Relaxed structures from a DFT study of the aqueous equilibrium [MoO2(C2O4)(H2O)2] ⇌ [MoO2(C2O4)(OH)(H2O)]⁻ + H⁺; ligand, in any protonation state: oxalate

They can include metastable forms and fragments. Learned potentials proposed many of the starting structures.

A dissolved species (2 C, 4 H, 1 Mo and 8 O atoms, singlet), relaxed in B3LYP-D4 in a continuum of water:
15
pbc="F F F"
Mo -0.753 -1.296 -0.287
O 0.593 0.483 -1.127
C 1.441 0.859 -0.328
O 2.298 1.796 -0.596
C 1.49 0.186 1.062
O 0.576 -0.715 1.193
O 2.324 0.521 1.883
O -1.758 -2.247 0.69
O -1.698 0.646 0.643
O 0.31 -2.382 -1.04
O -1.897 -0.777 -1.695
H -2.614 0.806 0.364
H 2.89 1.953 0.17
H -1.499 -0.516 -2.545
H -1.704 0.681 1.613

A dissolved species (2 C, 2 H, 1 Mo and 7 O atoms, singlet), relaxed in B3LYP-D4 in a continuum of water:
12
pbc="F F F"
Mo 0.774 -0.569 -0.432
O -2.389 1.662 0.927
C -1.573 1.015 0.311
O -0.451 0.532 0.783
C -1.748 0.654 -1.193
O -0.727 -0.057 -1.628
O -2.699 0.991 -1.856
O 1.867 -0.429 1.374
O 0.691 -2.249 -0.53
O 2.086 -0.036 -1.349
H 2.757 -0.83 1.392
H 1.412 -0.684 2.199

A dissolved species (2 C, 6 H, 1 Mo and 9 O atoms, singlet), relaxed in B3LYP-D4 in a continuum of water:
18
pbc="F F F"
Mo -0.573 -1.296 -0.51
O -1.215 4.127 -0.356
C -0.603 3.103 -0.159
O 0.596 3.081 0.399
C -1.176 1.708 -0.548
O -0.352 0.752 -0.259
O -2.278 1.622 -1.058
O -0.924 -1.246 -2.166
O 1.655 -0.814 -0.863
O -2.081 -1.389 0.261
O 0.132 -3.055 -0.38
O 0.309 -1.078 1.666
H 0.903 2.152 0.464
H 2.298 -1.417 -0.455
H 1.939 0.087 -0.633
H 0.245 -3.446 0.504
H -0.133 -1.637 2.328
H 1.259 -1.253 1.766

A dissolved species (2 C, 4 H, 1 Mo and 8 O atoms, singlet), relaxed in B3LYP-D4 in a continuum of water:
15
pbc="F F F"
Mo -0.8 0.497 -0.588
O 0.498 -1.129 -0.145
C 0.219 -1.894 0.859
O 0.844 -2.872 1.234
C -1.078 -1.431 1.587
O -1.596 -0.355 1.034
O -1.544 -2.005 2.547
O 0.677 1.023 -2.028
O 0.877 1.375 0.711
O -1.506 2.015 -0.31
O -1.709 -0.194 -1.83
H 0.76 0.463 -2.822
H 1.576 1.241 -1.723
H 1.741 0.935 0.772
H 1.042 2.332 0.702

A dissolved species (2 C, 4 H, 1 Mo and 8 O atoms, singlet), relaxed in B3LYP-D4 in a continuum of water:
15
pbc="F F F"
Mo -0.005 -1.11 -0.07
O 1.851 -0.465 0.298
C 2.28 0.71 -0.111
O 3.402 1.131 0.06
C 1.168 1.511 -0.85
O 0.065 0.841 -0.918
O 1.377 2.627 -1.294
O 0.214 -2.031 -1.466
O -0.023 -2.231 1.205
O -2.084 -1.016 -0.511
O -0.786 0.306 1.556
H -2.351 -1.047 -1.449
H -2.63 -0.34 -0.07
H -1.171 1.167 1.324
H -1.307 -0.051 2.294

A dissolved species (2 C, 4 H, 1 Mo and 8 O atoms, singlet), relaxed in B3LYP-D4 in a continuum of water:
15
pbc="F F F"
Mo 0.03 0.684 -1.355
O -0.879 0.647 0.808
C -1.158 -0.478 1.212
O -1.683 -0.694 2.377
C -0.87 -1.677 0.282
O -0.355 -1.301 -0.835
O -1.134 -2.812 0.639
O 1.786 0.149 0.108
O 1.04 0.258 -2.649
O -1.496 0.991 -2.028
O 0.514 2.452 -0.893
H -1.836 -1.653 2.518
H 2.637 0.014 -0.341
H 1.962 0.78 0.826
H 1.442 2.638 -0.667

A dissolved species with 12 outer waters (2 C, 28 H, 1 Mo and 20 O atoms, singlet), relaxed in B3LYP-D4 in a continuum of water:
51
pbc="F F F"
Mo -1.242 -1.995 -0.548
O 0.439 -1.298 -2.03
C 1.444 -0.82 -1.498
O 2.464 -0.435 -2.174
C 1.406 -0.691 0.049
O 0.344 -1.185 0.56
O 2.309 -0.145 0.68
O -2.324 -2.114 0.768
O -1.453 0.223 -0.703
O -0.455 -3.521 -0.601
O -2.338 -2.007 -2.024
H -2.232 0.586 -1.207
H 3.279 -0.061 -1.642
H -2.065 -1.836 -3.002
H -1.372 0.758 0.133
O 2.479 2.707 4.277
H 3.348 2.254 4.124
H 2.56 3.567 3.837
O -3.647 0.097 1.966
H -2.895 0.728 1.913
H -3.258 -0.739 1.639
O 3.847 -1.102 2.855
H 3.274 -0.86 2.101
H 4.537 -1.666 2.474
O -5.349 0.539 -0.125
H -6.005 1.207 0.125
H -4.77 0.426 0.674
O -1.788 -1.499 -4.468
H -0.897 -1.118 -4.518
H -2.413 -0.739 -4.615
O -3.644 0.446 -4.613
H -3.449 1.226 -5.155
H -3.665 0.776 -3.682
O -3.559 1.27 -1.985
H -3.479 2.236 -1.947
H -4.289 1.042 -1.344
O 0.828 0.946 2.963
H 1.381 1.623 3.425
H 1.416 0.559 2.289
O 4.778 1.273 3.881
H 5.378 1.665 3.228
H 4.492 0.413 3.483
O -1.354 1.645 1.571
H -1.381 2.606 1.453
H -0.541 1.453 2.117
O 4.494 0.438 -0.937
H 4.716 1.351 -1.182
H 4.089 0.493 -0.051
O 2.408 -3.497 -0.521
H 1.439 -3.614 -0.579
H 2.718 -3.608 -1.431

A dissolved species with 12 outer waters (2 C, 28 H, 1 Mo and 20 O atoms, singlet), relaxed in B3LYP-D4 in a continuum of water:
51
pbc="F F F"
Mo -1.721 0.088 0.727
O 0.119 -1.128 0.967
C 0.215 -1.852 2.021
O 1.143 -2.605 2.306
C -1.007 -1.698 2.968
O -1.893 -0.853 2.507
O -1.107 -2.306 4.014
O -0.702 0.901 -0.82
O -0.375 1.519 1.847
O -2.945 1.217 1.047
O -2.442 -1.054 -0.293
H -0.691 0.412 -1.722
H 0.036 1.596 -0.78
H 0.592 1.357 1.741
H -0.536 2.453 1.544
O 1.149 2.716 -0.728
H 1.374 3.106 -1.587
H 0.612 3.389 -0.243
O 2.841 -3.025 -1.877
H 3.119 -2.908 -0.93
H 3.312 -2.333 -2.366
O -0.796 -0.429 -2.981
H -0.426 -1.276 -2.589
H -0.161 -0.141 -3.654
O 0.166 -2.504 -1.626
H 1.127 -2.688 -1.778
H 0.138 -2.099 -0.739
O 4.696 -0.304 1.219
H 3.855 0.208 1.138
H 5.238 -0.02 0.467
O 3.491 -2.774 0.748
H 3.964 -1.924 0.911
H 2.657 -2.7 1.261
O -0.816 3.907 0.684
H -1.542 3.802 0.015
H -0.971 4.751 1.134
O -2.724 3.569 -1.239
H -2.79 2.741 -1.767
H -2.659 4.278 -1.897
O -3.144 1.266 -2.811
H -3.446 1.522 -3.696
H -2.43 0.614 -2.96
O 1.591 -4.214 4.576
H 2.467 -4.572 4.372
H 1.377 -3.638 3.812
O 2.196 0.837 1.038
H 2.067 1.489 0.317
H 1.712 0.041 0.747
O -5.31 0.326 -1.295
H -4.554 0.629 -1.846
H -6.065 0.312 -1.902

A dissolved species with 12 outer waters (2 C, 28 H, 1 Mo and 20 O atoms, singlet), relaxed in B3LYP-D4 in a continuum of water:
51
pbc="F F F"
Mo -1.345 -0.366 0.896
O -0.88 -2.45 0.655
C -1.315 -3.29 1.522
O -1.102 -4.498 1.539
C -2.185 -2.603 2.615
O -2.258 -1.307 2.445
O -2.726 -3.219 3.512
O 0.045 -0.092 -0.577
O 0.49 -0.612 2.083
O -1.445 1.193 1.584
O -2.618 -0.423 -0.228
H -0.315 0.03 -1.555
H 0.765 0.616 -0.418
H 1.068 -1.428 2.085
H 1.068 0.181 2.302
O -0.742 0.183 -2.947
H -0.091 -0.367 -3.46
H -1.625 -0.259 -3.047
O 2.062 -2.75 2.266
H 1.924 -3.433 1.562
H 2.999 -2.511 2.21
O 1.688 1.855 -0.202
H 0.974 2.547 -0.266
H 2.315 2.034 -0.92
O -0.525 3.372 -0.27
H -1.054 2.744 0.254
H -0.828 3.258 -1.209
O 1.992 1.511 2.543
H 1.317 2.144 2.891
H 2.071 1.74 1.592
O 1.494 -4.557 0.267
H 1.47 -3.855 -0.42
H 0.562 -4.673 0.543
O -0.045 5.304 1.628
H -0.198 4.742 0.833
H 0.856 5.646 1.523
O 1.685 -2.32 -1.458
H 2.6 -2.061 -1.263
H 1.138 -1.637 -1.018
O -1.25 2.904 -2.845
H -0.729 3.402 -3.493
H -1.012 1.959 -2.991
O 1.067 -1.496 -4.045
H 1.381 -1.847 -3.178
H 1.847 -1.088 -4.452
O -0.124 3.088 3.33
H -0.713 2.495 2.825
H -0.085 3.912 2.791
O -3.218 -0.935 -2.93
H -3.233 -1.879 -3.149
H -3.219 -0.902 -1.953

A dissolved species with 12 outer waters (2 C, 30 H, 1 Mo and 21 O atoms, singlet), relaxed in B3LYP-D4 in a continuum of water:
54
pbc="F F F"
Mo -1.112 -2.539 0.364
O -1.333 2.839 0.003
C -0.985 1.879 0.678
O -0.11 2.002 1.634
C -1.593 0.48 0.392
O -0.791 -0.488 0.653
O -2.729 0.416 -0.059
O -1.644 -2.42 -1.247
O 1.021 -2.113 -0.357
O -2.535 -2.561 1.291
O -0.525 -4.327 0.469
O 0.083 -2.399 2.376
H 0.208 1.151 2.092
H 1.55 -2.937 -0.517
H 1.613 -1.461 0.102
H -0.759 -4.885 1.284
H 0.87 -2.968 2.36
H 0.418 -1.488 2.613
O -1.44 2.548 -2.878
H -1.432 2.67 -1.91
H -1.577 3.451 -3.251
O 0.682 5.979 -2.756
H 0.651 6.881 -2.401
H 0.813 5.398 -1.968
O -1.23 -5.76 2.539
H -0.525 -6.361 2.826
H -1.329 -5.1 3.272
O 0.671 -0.158 -2.468
H 0.726 -0.903 -1.839
H 1.17 0.56 -2.026
O 1.067 0.033 2.822
H 1.801 -0.023 2.149
H 1.471 0.288 3.666
O 2.63 -0.201 0.694
H 2.526 0.572 0.08
H 3.578 -0.401 0.718
O 1.014 4.243 -0.622
H 1.398 4.683 0.153
H 0.132 3.929 -0.325
O -3.167 0.38 -2.98
H -3.132 0.165 -2.032
H -2.59 1.176 -3.046
O -1.492 -3.689 4.29
H -0.937 -3.117 3.714
H -1.005 -3.757 5.125
O 2.222 1.797 -1.111
H 3.013 1.992 -1.637
H 1.82 2.677 -0.909
O -1.634 5.101 -3.929
H -2.382 5.605 -3.574
H -0.832 5.496 -3.504
O 1.953 -4.623 -0.696
H 1.093 -4.783 -0.245
H 2.629 -4.929 -0.073

A dissolved species with 12 outer waters (2 C, 30 H, 1 Mo and 21 O atoms, singlet), relaxed in B3LYP-D4 in a continuum of water:
54
pbc="F F F"
Mo -1.204 -1.209 0.819
O -1.641 4.048 2.257
C -1.07 3.152 1.668
O 0 3.375 0.938
C -1.601 1.689 1.751
O -0.831 0.829 1.188
O -2.666 1.488 2.32
O -2.707 -0.889 0.057
O -0.079 -0.45 -0.937
O -1.595 -1.528 2.458
O -0.808 -2.888 0.142
O 0.991 -1.177 1.528
H 0.434 2.591 0.458
H 0.437 -1.098 -1.487
H 0.491 0.354 -0.798
H -0.123 -3.509 0.568
H 1.06 -1.705 2.355
H 1.629 -1.603 0.899
O -4.268 -1.467 3.413
H -3.343 -1.484 3.095
H -4.515 -2.401 3.481
O -0.923 -3.694 -3.088
H -0.99 -3.954 -4.019
H -1.666 -3.056 -2.942
O 2.622 -2.602 -0.108
H 3.573 -2.444 -0.203
H 2.232 -2.532 -1.014
O 1.24 -2.251 -2.426
H 1.65 -1.893 -3.228
H 0.489 -2.832 -2.73
O 0.993 5.986 0.393
H 0.643 5.106 0.643
H 1.359 6.351 1.214
O 1.404 1.724 -0.492
H 1.682 2.257 -1.293
H 2.222 1.493 -0.024
O 0.627 -2.923 3.624
H 0.907 -2.93 4.552
H -0.294 -2.602 3.619
O 2.812 5.608 -1.617
H 3.697 5.562 -1.224
H 2.2 5.769 -0.855
O 2.012 3.205 -2.613
H 2.717 2.85 -3.176
H 2.351 4.079 -2.285
O -2.951 -1.889 -2.625
H -2.884 -1.526 -1.72
H -2.842 -1.118 -3.203
O -2.687 1.698 -1.392
H -1.765 1.968 -1.263
H -2.74 0.838 -0.936
O 1.003 -4.401 1.253
H 1.755 -3.922 0.838
H 0.962 -4.048 2.167

A dissolved species (2 C, 3 H, 1 Mo and 8 O atoms, charge -1, singlet), relaxed in B3LYP-D4 in a continuum of water:
14
pbc="F F F"
Mo 0.756 -0.522 0.892
O 0.556 1.174 -0.436
C -0.523 1.875 -0.419
O -0.754 2.874 -1.091
C -1.57 1.319 0.588
O -1.153 0.257 1.205
O -2.658 1.85 0.753
O 1.533 0.288 2.167
O 0.239 -2.02 1.534
O -0.406 -1.338 -1.053
O 2.289 -0.962 -0.151
H -0.148 -0.935 -1.897
H -0.337 -2.297 -1.187
H 2.175 -1.563 -0.905

A dissolved species (2 C, 1 H, 1 Mo and 7 O atoms, charge -1, singlet), relaxed in B3LYP-D4 in a continuum of water:
11
pbc="F F F"
Mo 0.551 1.136 -0.299
O -0.937 0.618 1.043
C -1.36 -0.603 1.165
O -2.214 -0.989 1.944
C -0.637 -1.556 0.176
O 0.233 -0.922 -0.553
O -0.882 -2.748 0.121
O 1.632 1.669 0.901
O -0.332 2.462 -0.891
O 1.669 0.846 -1.81
H 2.277 0.086 -1.798

A dissolved species (2 C, 3 H, 1 Mo and 8 O atoms, charge -1, singlet), relaxed in B3LYP-D4 in a continuum of water:
14
pbc="F F F"
Mo -0.33 -1.094 -0.583
O -1.192 -0.315 1.135
C -0.511 0.383 1.992
O -0.946 0.832 3.04
C 0.965 0.601 1.546
O 1.22 0.047 0.412
O 1.749 1.237 2.24
O 0.041 -2.608 0.097
O -1.837 -1.285 -1.363
O -0.727 1.232 -1.196
O 0.845 -1.016 -2.08
H -1.157 1.306 -2.063
H 0.081 1.766 -1.265
H 1.8 -1.088 -1.911

A dissolved species (2 C, 3 H, 1 Mo and 8 O atoms, charge -1, singlet), relaxed in B3LYP-D4 in a continuum of water:
14
pbc="F F F"
Mo -1.203 -0.21 0.41
O -0.648 0.985 -1.19
C 0.395 0.723 -1.917
O 0.754 1.365 -2.891
C 1.171 -0.531 -1.417
O 0.627 -1.06 -0.378
O 2.179 -0.923 -1.993
O -2.13 1.023 1.143
O -2.301 -1.161 -0.475
O 0.616 1.129 1.341
O -0.824 -1.315 1.914
H 0.375 1.541 2.186
H 1.425 0.624 1.524
H -0.435 -2.189 1.744

A dissolved species (2 C, 5 H, 1 Mo and 9 O atoms, charge -1, singlet), relaxed in B3LYP-D4 in a continuum of water:
17
pbc="F F F"
Mo 0.293 0.985 -0.93
O -1.219 -0.246 -0.387
C -1.98 -0.567 0.624
O -2.869 -1.406 0.525
C -1.738 0.13 1.988
O -0.601 -0.045 2.514
O -2.697 0.763 2.467
O -0.4 1.515 -2.391
O -0.033 2.215 0.196
O 1.326 -0.171 0.787
O 2.125 1.268 -1.385
O 0.774 -1.087 -1.942
H 0.651 -0.238 1.535
H 1.592 -1.078 0.571
H 2.769 1.144 -0.667
H 0.295 -1.841 -1.561
H 1.712 -1.34 -1.943

A dissolved species (2 C, 3 H, 1 Mo and 8 O atoms, charge -1, singlet), relaxed in B3LYP-D4 in a continuum of water:
14
pbc="F F F"
Mo 0.204 -0.748 1.021
O 0.077 -0.22 -3.155
C -0.114 -0.366 -1.954
O 0.788 -0.432 -1.037
C -1.551 -0.5 -1.375
O -1.558 -0.642 -0.086
O -2.544 -0.471 -2.087
O -0.67 -0.341 2.434
O 0.352 -2.439 1.039
O 2.006 -0.29 1.438
O 0.035 1.629 0.637
H 2.213 0.643 1.616
H 0.719 2.01 0.063
H 0.043 2.166 1.446

A dissolved species with 12 outer waters (2 C, 27 H, 1 Mo and 20 O atoms, charge -1, singlet), relaxed in B3LYP-D4 in a continuum of water:
50
pbc="F F F"
Mo -1.171 1.093 0.023
O -0.771 2.521 -1.407
C 0.172 2.38 -2.29
O 0.436 3.178 -3.173
C 0.955 1.053 -2.107
O 0.525 0.349 -1.138
O 1.888 0.763 -2.866
O -2.043 2.219 0.973
O -2.363 0.245 -0.84
O 0.766 2.116 0.948
O -0.65 -0.275 1.26
H 0.61 2.4 1.887
H 1.468 1.439 1.022
H 0.329 -0.351 1.467
O -1.359 0.549 3.802
H -1.202 -0.155 4.449
H -1.165 0.15 2.921
O 1.995 -0.384 1.536
H 2.384 -0.569 2.404
H 2.22 -1.159 0.962
O 0.279 2.723 3.556
H -0.262 1.929 3.792
H 1.041 2.721 4.155
O -0.466 -2.78 -0.004
H 0.519 -2.8 0.017
H -0.686 -1.928 0.429
O -0.394 -2.479 -2.814
H -0.542 -2.559 -1.846
H 0.577 -2.365 -2.889
O 2.304 -2.544 -0.102
H 2.44 -2.355 -1.066
H 2.917 -3.259 0.123
O -1.581 4.561 2.519
H -1.872 3.864 1.9
H -0.88 4.101 3.023
O -1.489 -4.873 1.47
H -1.102 -4.115 0.966
H -1.006 -4.88 2.31
O -1.371 -0.181 -4.102
H -1.048 -0.969 -3.609
H -0.604 0.101 -4.641
O 2.377 -1.922 -2.745
H 3.073 -2.204 -3.357
H 2.318 -0.938 -2.822
O -3.935 1.624 3.744
H -3.039 1.222 3.794
H -4.369 1.357 4.567
O 0.961 0.684 -5.538
H 1.443 0.777 -4.69
H 1.373 -0.077 -5.975

A dissolved species with 12 outer waters (2 C, 27 H, 1 Mo and 20 O atoms, charge -1, singlet), relaxed in B3LYP-D4 in a continuum of water:
50
pbc="F F F"
Mo -0.031 -0.96 0.161
O 0.963 0.606 -0.747
C 2.249 0.598 -0.895
O 2.906 1.506 -1.385
C 2.897 -0.72 -0.394
O 2.021 -1.579 -0.025
O 4.116 -0.872 -0.371
O -1.315 0.107 0.605
O -0.57 -1.698 -1.278
O 1.125 0.003 1.983
O -0.151 -2.409 1.371
H 0.531 0.39 2.681
H 1.613 -0.714 2.447
H 0.608 -2.564 1.999
O -0.582 2.833 1.198
H -0.853 1.9 1.089
H -1.185 3.187 1.869
O 2.054 -2.414 2.928
H 2.927 -2.625 2.505
H 2.115 -2.706 3.85
O -3.286 -1.252 -5.266
H -2.708 -0.859 -4.568
H -4.028 -1.639 -4.78
O -2.84 0.039 2.985
H -2.772 -0.941 3.08
H -2.496 0.192 2.083
O -1.588 -0.115 -3.415
H -2.025 0.517 -2.782
H -1.182 -0.779 -2.824
O -2.423 -2.705 2.966
H -1.623 -2.654 2.396
H -2.108 -3.082 3.802
O -0.454 0.964 3.961
H -0.229 0.514 4.789
H -1.354 0.627 3.719
O 1.198 3.22 -2.908
H 1.814 2.714 -2.339
H 0.895 2.56 -3.577
O -2.667 1.51 -1.536
H -2.12 2.337 -1.553
H -2.328 1.025 -0.758
O 4.417 -2.87 1.633
H 4.424 -2.209 0.906
H 5.204 -2.671 2.163
O -1.06 3.734 -1.396
H -0.239 3.558 -1.917
H -0.829 3.514 -0.465
O 0.305 1.352 -4.737
H -0.354 0.784 -4.263
H 1.019 0.748 -4.992
